Relaxed crystal structures

BaHo2O4 (Pnma), relaxed in r2SCAN:
{"group": "Pnma", "cell": {"a": 10.377, "b": 3.433, "c": 12.059}, "sites": [["Ba", "4c", 0.2468, 0.25, 0.1491], ["Ho", "4c", 0.0736, 0.25, 0.3892], ["Ho", "4c", 0.0778, 0.25, 0.8911], ["O", "4c", 0.0703, 0.25, 0.5741], ["O", "4c", 0.2905, 0.25, 0.8424], ["O", "4c", 0.3849, 0.25, 0.5182], ["O", "4c", 0.4812, 0.25, 0.2828]]}

SrEr2O4 (Pnma), relaxed in r2SCAN:
{"group": "Pnma", "cell": {"a": 10.005, "b": 3.366, "c": 11.803}, "sites": [["Sr", "4c", 0.2469, 0.25, 0.15], ["Er", "4c", 0.0755, 0.25, 0.388], ["Er", "4c", 0.0778, 0.25, 0.8902], ["O", "4c", 0.0749, 0.25, 0.5767], ["O", "4c", 0.2894, 0.25, 0.8281], ["O", "4c", 0.3762, 0.25, 0.5203], ["O", "4c", 0.4833, 0.25, 0.2835]]}

CaLu2O4 (Pnma), relaxed in PBEsol:
{"group": "Pnma", "cell": {"a": 9.616, "b": 3.273, "c": 11.493}, "sites": [["Ca", "4c", 0.2461, 0.25, 0.1489], ["Lu", "4c", 0.0758, 0.25, 0.889], ["Lu", "4c", 0.0807, 0.25, 0.3883], ["O", "4c", 0.0771, 0.25, 0.581], ["O", "4c", 0.2856, 0.25, 0.8173], ["O", "4c", 0.3669, 0.25, 0.5206], ["O", "4c", 0.4934, 0.25, 0.2859]]}

CaRh2O4 (Pnma), relaxed in r2SCAN:
{"group": "Pnma", "cell": {"a": 9.028, "b": 3.116, "c": 10.773}, "sites": [["Ca", "4c", 0.2348, 0.25, 0.1609], ["Rh", "4c", 0.0529, 0.25, 0.3837], ["Rh", "4c", 0.0912, 0.25, 0.9019], ["O", "4c", 0.0879, 0.25, 0.5732], ["O", "4c", 0.307, 0.25, 0.8323], ["O", "4c", 0.3819, 0.25, 0.5276], ["O", "4c", 0.4593, 0.25, 0.2887]]}

SrNd2O4 (Pnma), relaxed in r2SCAN:
{"group": "Pnma", "cell": {"a": 10.112, "b": 3.593, "c": 12.267}, "sites": [["Sr", "4c", 0.2578, 0.25, 0.1483], ["Nd", "4c", 0.064, 0.25, 0.8822], ["Nd", "4c", 0.0988, 0.25, 0.3932], ["O", "4c", 0.0636, 0.25, 0.5842], ["O", "4c", 0.2752, 0.25, 0.8099], ["O", "4c", 0.3558, 0.25, 0.5103], ["O", "4c", 0.5089, 0.25, 0.2851]]}
